Relaxed surfaces of BaZrF6 (P21/c)

Miller indices refer to the conventional cell with roughly a = 6.5 Å, b = 9.5 Å, c = 9.2 Å, beta = 127.1°. A slab's termination, or an adsorbate's site, needn't be the most stable one. Unless it was free, the lattice is the bulk crystal's, which may come from another functional.

A (12-2) slab (16 Ba, 96 F and 16 Zr atoms), relaxed in r2SCAN+rVV10:
128
Lattice="10.3762 0 0 1.2016 13.0727 0 0 0 29.2842" pbc="T T F"
F 9.575 5.458 7.971
F 2.465 1.216 8.423
F 2.14 5.647 8.418
F 2.523 11.623 8.418
F 10.325 0.846 8.7
F 8.296 2.441 8.762
F 9.672 11.932 8.936
Ba 0.597 3.341 9.034
F 7.002 6.393 9.04
F 8.34 8.475 8.958
F 10.822 7.649 9.139
F 3.047 8.205 9.28
Zr 9.029 6.647 9.462
F 6.556 0.895 9.712
Zr 3.156 12.89 9.738
Zr 8.562 0.647 9.796
Ba 6.148 3.938 9.794
Ba 5.584 8.796 9.76
F 5.083 12.419 9.784
F 4.448 6.313 10.158
Zr 2.406 6.532 10.168
F 2.845 4.197 10.325
F 8.534 4.869 10.348
F 10.884 5.581 10.489
Ba 10.755 10.014 10.537
F 3.221 10.568 10.65
F 1.269 12.56 10.732
F 1.708 1.624 10.792
F 9.496 1.975 11.021
F 4.342 2.287 11.092
F 8.147 10.014 11.23
F 9.117 7.424 11.341
F 1.504 7.808 11.479
F 9.232 12.755 11.484
F 5.669 10.57 11.72
F 7.051 2.648 11.759
F 6.621 7.94 11.905
F 3.624 12.562 11.931
Ba 5.42 0.059 12.067
F 4.013 8.591 12.099
F 5.041 4.519 12.174
F 2.73 5.735 12.163
Zr 3.22 3.502 12.3
F 1.192 3.615 12.439
Zr 3.82 10.537 12.692
F 7.569 5.055 12.836
F 1.798 10.765 12.832
Zr 7.763 9.229 13.044
Ba 0.321 0.987 13.154
Ba 10.202 5.797 13.169
F 9.786 9.297 13.168
F 2.861 1.805 13.318
F 5.311 2.322 13.642
F 7.615 11.16 13.612
F 7.677 1.131 13.662
Zr 7.138 3.308 13.67
F 9.164 3.312 13.892
Ba 4.865 6.692 13.887
F 4.905 11.773 13.888
F 7.992 7.348 13.989
F 5.923 9.201 14.007
F 3.359 4.257 14.176
F 10.16 12.168 14.431
F 3.428 9.662 14.484
F 2.361 7.002 14.8
F 6.005 4.496 14.853
F 2.43 12.407 15.108
F 10.242 7.462 15.277
F 8.173 9.315 15.296
F 5.8 0.278 15.392
F 0.884 4.891 15.396
Ba 0.924 9.972 15.398
Zr 7.826 0.283 15.614
F 9.653 1.269 15.642
F 7.287 2.46 15.622
F 8.55 5.503 15.672
F 1.727 1.785 15.966
Ba 4.266 2.604 16.131
F 6.379 7.367 16.116
Ba 5.963 10.867 16.115
Zr 8.402 7.435 16.241
F 8.596 11.609 16.448
F 3.99 5.898 16.452
Zr 1.969 6.127 16.592
F 4.597 13.048 16.846
Zr 1.367 0.089 16.984
F 3.059 10.929 17.121
F 11.124 12.145 17.11
Ba 9.543 3.532 17.217
F 1.776 8.073 17.185
F 2.165 4.102 17.353
F 9.545 8.724 17.379
F 7.913 0.943 17.525
F 10.496 6.094 17.564
F 6.933 3.909 17.8
F 4.285 8.855 17.805
F 7.048 9.24 17.944
F 8.018 6.649 18.054
F 0.245 1.304 18.192
F 5.467 1.616 18.264
F 2.879 1.967 18.492
F 4.52 4.103 18.552
F 2.568 6.096 18.634
Ba 5.41 6.65 18.747
F 5.281 11.082 18.795
F 7.631 11.795 18.936
F 2.944 12.467 18.96
Zr 3.383 10.131 19.116
F 1.341 10.35 19.126
Zr 6.401 2.944 19.489
Zr 2.633 3.774 19.546
F 0.706 4.244 19.5
Ba 10.581 7.868 19.524
Ba 10.017 12.725 19.49
F 8.407 2.696 19.572
Zr 7.136 10.016 19.822
F 2.742 8.459 20.004
F 5.344 9.015 20.146
F 9.163 10.27 20.244
Ba 3.991 0.25 20.25
F 6.494 4.731 20.348
F 7.825 8.189 20.327
F 6.667 1.15 20.522
F 4.639 2.745 20.584
F 2.122 2.375 20.861
F 3.266 5.04 20.866
F 3.649 11.017 20.866
F 6.59 11.206 21.313

A (001) slab (8 Ba, 48 F and 8 Zr atoms), relaxed in r2SCAN+rVV10 with the first 26 atoms held:
64
Lattice="6.4577 0 0 0 9.3947 0 0 0 29.9709" pbc="T T F"
Zr 4.468 4.349 12.332
F 5.719 8.421 12.346
Ba 1.422 1.698 12.354
F 3.241 8.999 12.63
F 3.796 6.178 12.877
F 5.434 1.481 13.442
F 5.989 4.302 13.69
F 3.511 3.723 13.973
Ba 1.351 6.395 13.966
Zr 4.762 9.046 13.987
F 0.925 9.096 14.15
F 3.279 1.165 14.763
F 5.462 7.309 14.768
F 0.995 2.086 15.203
F 3.179 8.229 15.208
F 5.532 0.299 15.821
Zr 1.696 0.348 15.983
Ba 5.107 3 16.005
F 2.947 5.671 15.997
F 0.469 5.093 16.281
F 1.024 7.914 16.529
F 2.662 3.217 17.094
F 3.217 0.395 17.341
F 0.738 0.974 17.625
Zr 1.989 5.046 17.639
Ba 5.036 7.697 17.617
F 1.53 8.776 7.157
F 0.246 1.824 7.871
F 4.944 9.351 8.348
Zr 0.527 0.014 8.662
F 2.201 6.012 8.847
F 6.073 4.843 8.942
Ba 4.472 2.68 9.061
F 0.091 7.572 9.411
F 1.861 3.37 9.668
F 2.25 0.314 9.751
Zr 1.102 5.162 10.242
Ba 4.067 7.65 10.345
F 6.198 0.907 10.383
F 3.824 4.942 10.471
F 6.057 3.468 11.162
F 1.79 6.822 11.269
F 5.96 5.834 11.544
F 3.765 2.55 11.584
F 1.891 4.404 12.071
F 4.566 4.99 17.899
F 0.498 3.56 18.427
F 2.692 6.845 18.387
F 4.667 2.572 18.702
F 0.401 5.927 18.809
F 2.634 4.452 19.5
Ba 2.391 1.745 19.626
F 0.259 8.487 19.588
Zr 5.356 4.233 19.729
F 4.207 9.081 20.22
F 4.597 6.025 20.303
F 6.367 1.822 20.56
Ba 1.986 6.715 20.91
F 0.384 4.551 21.029
F 4.256 3.382 21.124
Zr 5.931 9.381 21.309
F 1.514 0.044 21.623
F 6.211 7.571 22.1
F 4.927 0.619 22.814

A (102) slab (20 Ba, 120 F and 20 Zr atoms), relaxed in r2SCAN+rVV10 with the first 72 atoms held:
160
Lattice="9.3947 0 0 0 19.8521 0 0 0 29.6749" pbc="T T F"
F 8.229 3.13 12.273
F 5.093 6.046 12.272
F 5.863 13.057 12.273
F 8.999 15.972 12.272
F 1.165 2.874 12.65
F 0.395 9.885 12.651
F 3.532 12.8 12.65
F 4.302 19.811 12.651
Zr 9.046 1.21 12.826
Zr 5.046 11.136 12.826
F 1.481 0.384 13.086
F 2.086 5.159 13.081
F 3.217 10.31 13.086
F 2.612 15.086 13.081
F 0.299 7.173 13.213
Ba 3 7.636 13.198
F 4.398 17.099 13.213
Ba 1.698 17.562 13.198
F 3.723 2.368 13.299
F 0.974 12.294 13.299
F 5.671 9.642 14
F 8.421 19.568 14
Ba 6.395 4.374 14.101
F 9.096 4.837 14.086
Ba 7.697 14.3 14.101
F 4.996 14.763 14.086
F 6.178 1.699 14.214
F 7.309 6.85 14.218
F 7.914 11.626 14.214
F 6.783 16.776 14.218
Zr 4.349 0.874 14.473
Zr 0.348 10.8 14.473
F 8.999 2.124 14.648
F 8.229 9.135 14.649
F 5.093 12.05 14.648
F 5.863 19.061 14.649
F 4.302 5.964 15.027
F 1.165 8.879 15.026
F 0.395 15.89 15.027
F 3.532 18.805 15.026
Zr 9.046 7.215 15.202
Zr 5.046 17.141 15.202
F 2.612 1.238 15.457
F 1.481 6.389 15.461
F 2.086 11.164 15.457
F 3.217 16.315 15.461
F 4.398 3.251 15.589
Ba 1.698 3.715 15.574
F 0.299 13.177 15.589
Ba 3 13.641 15.574
F 3.723 8.373 15.675
F 0.974 18.299 15.675
F 8.421 5.72 16.376
F 5.671 15.646 16.376
Ba 7.697 0.453 16.477
F 4.996 0.916 16.462
Ba 6.395 10.379 16.477
F 9.096 10.842 16.462
F 6.783 2.929 16.594
F 6.178 7.704 16.589
F 7.309 12.855 16.594
F 7.914 17.63 16.589
Zr 4.349 6.878 16.849
Zr 0.348 16.804 16.849
F 5.863 5.214 17.025
F 8.999 8.129 17.024
F 8.229 15.14 17.025
F 5.093 18.055 17.024
F 0.395 2.043 17.403
F 3.532 4.958 17.402
F 4.302 11.969 17.403
F 1.165 14.884 17.402
F 4.21 7.843 8.04
F 0.487 17.769 8.04
F 1.418 0.414 8.732
F 3.28 10.34 8.732
F 6.158 4.505 8.96
F 7.934 14.431 8.96
F 6.04 9.698 9.281
F 8.052 19.624 9.281
Ba 7.359 2.272 9.736
Zr 4.228 8.868 9.659
Ba 6.733 12.199 9.736
Zr 0.469 18.794 9.659
F 6.096 7.054 9.904
F 7.996 16.98 9.904
F 5.292 0.79 10.043
F 3.5 4.203 10.017
F 8.801 10.716 10.043
F 1.198 14.129 10.017
F 0.293 3.859 10.316
F 3.623 6.838 10.327
F 4.404 13.785 10.316
F 1.074 16.764 10.327
Zr 5.068 5.357 10.395
Zr 9.024 15.283 10.395
F 0.255 1.2 10.837
Ba 3.004 1.624 10.823
F 2.508 9.034 10.788
F 4.442 11.126 10.837
Ba 1.693 11.551 10.823
F 2.19 18.96 10.788
F 0.888 6.362 10.948
F 3.81 16.288 10.948
F 5.69 3.696 11.413
F 8.402 13.622 11.413
Ba 7.88 8.399 11.481
Ba 6.212 18.326 11.481
F 5.034 8.796 11.623
F 9.058 18.722 11.623
F 7.848 5.617 11.747
F 6.244 15.543 11.747
F 7.272 0.825 11.914
F 6.82 10.751 11.914
Zr 0.332 4.838 12.054
Zr 4.366 14.764 12.054
Zr 5.029 3.251 17.621
Zr 9.063 13.177 17.621
F 2.574 7.264 17.761
F 2.123 17.19 17.761
F 3.15 2.471 17.928
F 1.547 12.397 17.928
F 4.361 9.218 18.052
F 0.337 19.144 18.052
Ba 1.515 9.615 18.194
Ba 3.182 19.541 18.194
F 0.992 4.393 18.262
F 3.705 14.319 18.262
F 5.585 1.727 18.727
F 8.507 11.653 18.727
F 4.953 6.889 18.838
F 9.139 16.815 18.838
Ba 7.701 6.464 18.852
F 6.887 8.98 18.887
Ba 6.391 16.39 18.852
F 7.205 18.906 18.887
F 8.32 1.251 19.348
Zr 0.37 2.731 19.28
F 5.772 11.177 19.348
Zr 4.327 12.657 19.28
F 4.991 4.229 19.359
F 9.102 14.155 19.359
F 0.594 7.299 19.632
F 4.103 17.225 19.632
F 8.197 3.885 19.658
F 5.895 13.811 19.658
F 1.399 1.034 19.771
F 3.298 10.96 19.771
Ba 2.662 5.816 19.939
Ba 2.036 15.742 19.939
Zr 5.167 9.146 20.016
Zr 8.925 19.072 20.016
F 3.355 8.316 20.394
F 1.343 18.242 20.394
F 1.46 3.584 20.715
F 3.237 13.51 20.715
F 6.115 7.675 20.943
F 7.977 17.601 20.943
F 8.908 0.246 21.634
F 5.184 10.172 21.634

A (11-2) slab (12 Ba, 72 F and 12 Zr atoms), relaxed in r2SCAN+rVV10 with the first 54 atoms held:
96
Lattice="10.3762 0 0 -4.5873 10.4364 0 0 0 31.3631" pbc="T T F"
F 7.393 0.782 12.386
F 4.518 6.75 12.385
Ba 0.242 10.428 12.359
F -0.532 1.438 12.58
F 7.962 3.418 12.573
F 1.814 0.294 12.955
F 0.259 3.889 12.99
F 5.448 4.362 13.219
F 2.774 4.981 13.329
F 0.644 7.09 13.276
Zr 2.68 7.002 13.351
Zr 6.495 5.953 13.921
F 6.401 7.974 13.942
F -1.846 5.864 13.995
F 3.727 8.593 14.053
F 1.572 2.224 14.317
F -1.461 9.066 14.282
F 3.917 1.081 14.691
F 1.213 9.537 14.698
F 6.369 1.737 14.886
Ba 8.933 2.527 14.913
F 4.656 6.204 14.886
F 0.043 0.171 14.978
Zr 2.079 0.167 15.093
F 6.76 4.355 15.348
F 2.205 6.764 15.28
Ba 3.745 3.699 15.48
Ba -0.359 7.276 15.883
F 7.002 6.621 16.015
F 1.181 4.212 16.083
Zr 5.894 0.372 16.27
F 7.93 0.368 16.385
F -1.271 4.771 16.477
Ba 4.829 8.448 16.45
F -2.983 9.239 16.478
F 2.173 1.439 16.665
F -0.532 9.895 16.672
F 1.814 8.751 17.046
F 4.847 1.909 17.081
F -0.341 2.383 17.31
F 7.361 3.001 17.421
Zr 7.267 5.023 17.443
F 5.231 5.111 17.368
Zr 0.706 3.973 18.012
F 0.612 5.994 18.034
F 2.741 3.885 18.087
F -2.062 6.613 18.144
F 6.159 0.245 18.408
F 3.126 7.087 18.373
F 5.8 7.557 18.79
F 3.917 9.538 18.783
Ba 3.144 0.548 19.005
F -1.132 4.225 18.978
F -4.007 10.193 18.977
F 1.977 8.303 7.981
F 0.681 6.416 9.271
F 3.804 7.888 9.95
Zr 1.765 8.016 9.853
F 8.652 0.662 10.045
F 7.418 3.88 9.964
F 1.44 9.989 10.005
F 1.209 0.981 10.667
F -0.597 3.019 10.686
F 1.878 3.73 10.778
F 5.803 2.204 10.927
Ba 4.348 4.479 10.932
F -0.082 8.185 10.924
Zr 7.871 2.209 10.993
Ba -0.748 5.622 11.343
F 2.172 6.34 11.302
Ba 5.135 9.383 11.795
F 6.984 6.152 11.957
F 2.387 8.633 11.999
Zr 1.279 2.336 12.102
F 3.342 2.332 12.263
F 0.043 8.643 19.1
Zr 2.107 8.639 19.262
F 0.999 2.342 19.364
F 6.777 4.824 19.406
Ba 8.627 1.592 19.568
Ba 4.134 5.354 20.02
F 1.213 4.636 20.061
F 3.467 2.791 20.439
Ba -0.963 6.497 20.432
F -2.417 8.772 20.436
Zr 5.891 8.767 20.37
F 1.508 7.245 20.585
F 3.982 7.957 20.677
F 2.177 9.995 20.696
F 5.11 10.313 21.318
F 1.946 0.987 21.358
F -0.418 3.088 21.413
F 6.344 7.096 21.399
Zr 1.621 2.959 21.51
F 2.704 4.56 22.092
F 1.409 2.672 23.382

A (011) slab (8 Ba, 48 F and 8 Zr atoms), relaxed in r2SCAN+rVV10 with the first 24 atoms held:
64
Lattice="6.4577 0 0 0.9131 11.8995 0 0 0 26.9294" pbc="T T F"
F 1.847 1.744 11.425
F 3.179 6.634 11.473
Zr 4.468 1.805 11.583
Ba 1.351 4.423 11.618
F 5.462 5.637 11.69
F 4.681 11.854 12.034
F 7.196 9.806 12.068
F 3.217 9.175 12.199
F 5.989 2.601 12.684
F 1.024 7.195 12.709
Ba 2.335 11.624 13.228
F 3.511 2.319 13.264
F 2.947 5.099 13.666
Ba 5.036 7.692 13.701
F 5.434 0.222 14.221
F 0.469 4.816 14.245
F 4.154 10.141 14.73
F 2.69 7.463 14.896
F 6.632 9.51 14.861
F 0.995 1.78 15.24
Ba 5.107 2.994 15.312
Zr 1.989 5.612 15.346
F 3.279 0.783 15.457
F 4.611 5.673 15.505
F 2.082 0.969 7.803
Ba 4.1 3.259 8.23
F 5.972 0.633 8.391
F 5.399 7.744 8.492
F 5.731 5.015 9.018
F 3.306 5.599 9.026
F 1.711 3.093 9.125
Zr 1.082 1.171 9.516
F 1.004 9.312 9.546
F 3.697 1.199 9.741
F 3.325 8.283 9.734
Ba 5.176 10.355 9.772
Zr 4.823 6.578 9.971
F 5.95 2.582 10.089
F 0.831 6.676 10.144
F 2.698 11.299 10.098
F 3.777 3.565 10.866
F 6.036 0.404 11.045
F 5.524 8.18 11.134
Zr 1.701 8.271 11.113
Zr 5.67 11.045 15.817
F 1.847 11.137 15.795
F 6.879 7.013 15.885
F 2.681 3.853 16.063
F 5.626 0.742 16.786
F 0.507 4.835 16.841
F 4.672 8.018 16.831
Zr 1.634 0.839 16.958
F 2.761 6.218 17.189
Ba 2.194 8.962 17.157
F 4.046 11.034 17.195
Zr 5.376 6.247 17.414
F 6.367 10.004 17.384
F 4.746 4.324 17.804
F 3.151 1.818 17.903
F 0.727 2.402 17.912
F 1.971 11.573 18.437
F 6.943 6.784 18.539
Ba 2.358 4.158 18.699
F 4.376 6.448 19.127

A (10-2) slab (12 Ba, 72 F and 12 Zr atoms), relaxed in r2SCAN+rVV10:
96
Lattice="9.3947 0 0 0 10.3762 0 0 0 32.1464" pbc="T T F"
F 5.351 3.394 7.918
F 8.741 8.582 7.918
F 2.964 3.787 9.108
F 1.734 8.975 9.108
Zr 4.863 3.51 9.743
Zr 9.229 8.698 9.743
F 4.841 1.491 9.833
F 9.251 6.679 9.833
F 6.597 4.54 9.932
F 7.495 9.728 9.932
F 0.412 0.167 10.657
F 4.285 5.356 10.657
Ba 1.696 5.113 10.953
Ba 3.001 10.301 10.953
F 3.346 2.902 11.458
F 1.351 8.09 11.458
F 5.764 3.058 11.759
F 8.328 8.246 11.759
Ba 7.643 0.844 12.096
Ba 6.449 6.032 12.096
F 8.635 3.344 12.349
F 5.457 8.532 12.349
F 4.954 0.696 12.559
F 9.138 5.884 12.559
F 2.586 1.457 13.294
Zr 4.317 2.557 13.333
F 4.357 4.59 13.334
F 2.111 6.645 13.294
Zr 0.381 7.745 13.333
F 0.34 9.778 13.334
F 1.55 3.999 13.423
F 3.147 9.187 13.423
F 6.156 2.379 14.17
F 7.349 4.839 14.235
F 7.936 7.567 14.17
F 6.743 10.027 14.235
Zr 9.107 3.856 14.264
Zr 4.985 9.044 14.264
F 8.935 1.845 14.41
F 5.157 7.033 14.41
F 4.387 0.491 15.06
F 0.31 5.679 15.06
F 3.717 2.957 15.201
F 0.98 8.145 15.201
Ba 1.692 0.364 15.518
Ba 3.006 5.552 15.518
F 1.157 3.32 15.873
F 3.54 8.508 15.873
F 8.238 3.67 16.274
F 5.854 8.858 16.274
Ba 6.389 1.438 16.628
Ba 7.703 6.626 16.628
F 5.678 4.033 16.946
F 8.414 9.221 16.946
F 9.084 1.312 17.087
F 5.008 6.5 17.087
F 0.46 5.146 17.736
F 4.238 10.334 17.736
F 2.046 2.152 17.911
Zr 0.288 3.134 17.882
F 2.651 7.34 17.911
Zr 4.409 8.322 17.882
F 3.239 4.611 17.977
F 1.458 9.8 17.977
F 7.844 2.992 18.723
F 6.248 8.18 18.723
F 5.037 2.401 18.812
Zr 5.078 4.434 18.813
F 9.055 7.589 18.812
Zr 9.014 9.622 18.813
F 7.283 0.345 18.852
F 6.809 5.533 18.852
F 0.257 1.107 19.587
F 4.44 6.295 19.587
F 0.76 3.646 19.798
F 3.937 8.834 19.798
Ba 2.946 0.958 20.051
Ba 1.751 6.146 20.051
F 3.63 3.933 20.387
F 1.067 9.121 20.387
F 6.049 4.089 20.688
F 8.043 9.277 20.688
Ba 7.699 1.878 21.194
Ba 6.393 7.066 21.194
F 5.11 1.635 21.489
F 8.982 6.823 21.489
F 2.798 2.451 22.215
F 1.9 7.639 22.215
F 0.144 0.312 22.314
F 4.554 5.5 22.314
Zr 4.531 3.48 22.404
Zr 0.166 8.668 22.404
F 6.431 3.203 23.038
F 7.661 8.391 23.038
F 4.044 3.597 24.229
F 0.654 8.785 24.229

A (13-1) slab (16 Ba, 96 F and 16 Zr atoms), relaxed in r2SCAN+rVV10 with the first 59 atoms held:
128
Lattice="7.36 0 0 -2.4034 21.3963 0 0 0 29.7148" pbc="T T F"
F 2.565 3.892 12.586
F 3.895 1.62 12.732
F 5.944 12.18 12.799
Zr -0.402 14.085 12.777
Ba 6.516 -0.001 12.931
F 1.338 20.528 12.924
F 5.044 14.852 13.123
F 3.047 16.431 13.103
Ba 0.833 17.945 13.168
F 1.134 12.861 13.324
Zr 4.48 3.693 13.403
F 1.621 6.332 13.374
F 5.99 5.005 13.459
F 4.901 9.973 13.527
F 1.344 1.615 13.591
F -0.462 8.103 13.767
F -1.942 17.418 13.858
F 6.016 2.51 14.034
F 0.056 15.549 14.098
Zr 2.88 0.432 14.222
F -1.034 20.517 14.166
F 3.822 12.661 14.301
F 3.335 19.19 14.251
Ba 4.124 7.576 14.457
F 1.91 9.09 14.522
F -0.087 10.669 14.502
Ba 0.844 4.126 14.694
F 3.619 4.994 14.701
Zr 5.358 11.436 14.848
F -0.987 13.341 14.826
F 3.465 2.505 14.893
F 4.795 0.233 15.039
F 0.963 19.531 15.399
F 2.292 17.259 15.545
F -0.615 6.423 15.613
Zr 0.4 8.328 15.591
F 2.139 14.77 15.737
Ba 4.914 15.639 15.745
F 5.845 9.095 15.936
F 3.848 10.674 15.916
Ba 1.634 12.188 15.982
F 1.936 7.103 16.137
F 2.422 0.575 16.188
Zr 2.878 19.332 16.217
F 5.702 4.215 16.341
F 4.388 20.644 16.272
F -0.258 17.255 16.405
F 0.34 2.346 16.581
F -1.141 11.661 16.671
F 4.414 18.149 16.848
F 0.857 9.792 16.912
F -0.233 14.76 16.98
Zr 1.278 16.071 17.035
F 4.623 6.904 17.115
F 4.137 13.432 17.064
Ba 4.925 1.819 17.27
F 2.711 3.333 17.336
F 0.714 4.912 17.316
F 2.017 20.633 17.515
F 5.607 0.341 7.995
F -2.118 19.608 8.209
F 4.105 9.372 8.625
F 0.615 1.282 8.739
F 4.429 2.711 8.773
F 0.291 20.517 8.798
F 6.772 3.632 9.063
Ba 2.622 19.439 9.073
Zr 6.101 1.73 9.348
F 1.588 9.539 9.716
F 3.115 7.265 9.918
Zr -1.163 19.721 9.946
F 5.048 17.913 9.982
F 2.841 4.854 10.092
Ba 5.64 5.751 10.181
F 4.401 20.726 10.347
Ba 2.401 2.263 10.383
Zr 3.459 9.401 10.433
F 0.44 18.539 10.4
F 4.714 0.705 10.456
F 4.795 10.916 10.673
F 0.44 7.282 10.768
F 3.918 15.705 10.756
F -1.244 13.771 10.999
F 7.065 1.887 11.145
F 5.142 8.333 11.126
F -0.639 21.251 11.184
F 0.535 4.843 11.321
F 4.938 3.552 11.423
Zr 2.039 6.185 11.407
F 2.456 10.853 11.616
F 3.095 18.493 11.55
Ba 3.448 13.288 11.704
F 1.169 14.674 11.662
F -0.866 16.365 11.739
Ba -0.109 9.856 11.81
F 2.555 8.251 12.038
Zr 4.6 17.104 12.001
F -1.66 19.039 11.974
F 3.982 5.977 12.213
Ba -0.723 19.828 17.413
F -0.2 7.59 17.625
Zr 6.114 5.634 17.726
F 1.777 18.198 17.672
F 3.169 15.784 17.852
F 1.741 13.73 18.16
Zr 1.156 2.627 18.403
F 3.156 11.507 18.374
Ba 5.82 9.911 18.614
F 0.075 0.916 18.714
F 6.576 3.44 18.691
F 4.519 5.084 18.808
Ba 2.242 6.483 18.776
F 3.283 8.888 18.8
F 2.608 1.276 18.859
F 0.626 16.189 18.934
Zr 3.669 13.684 19.032
F 0.569 11.417 19.277
F 5.222 14.952 19.268
F -0.393 6.009 19.477
F 5.253 12.495 19.621
F 1.675 3.938 19.787
F 0.955 8.841 19.754
Zr 2.288 10.372 19.968
Ba 0.118 13.918 20.086
F 2.728 14.891 20.311
F 2.618 12.49 20.484
F 4.144 10.201 20.711
F 1.609 10.43 21.769
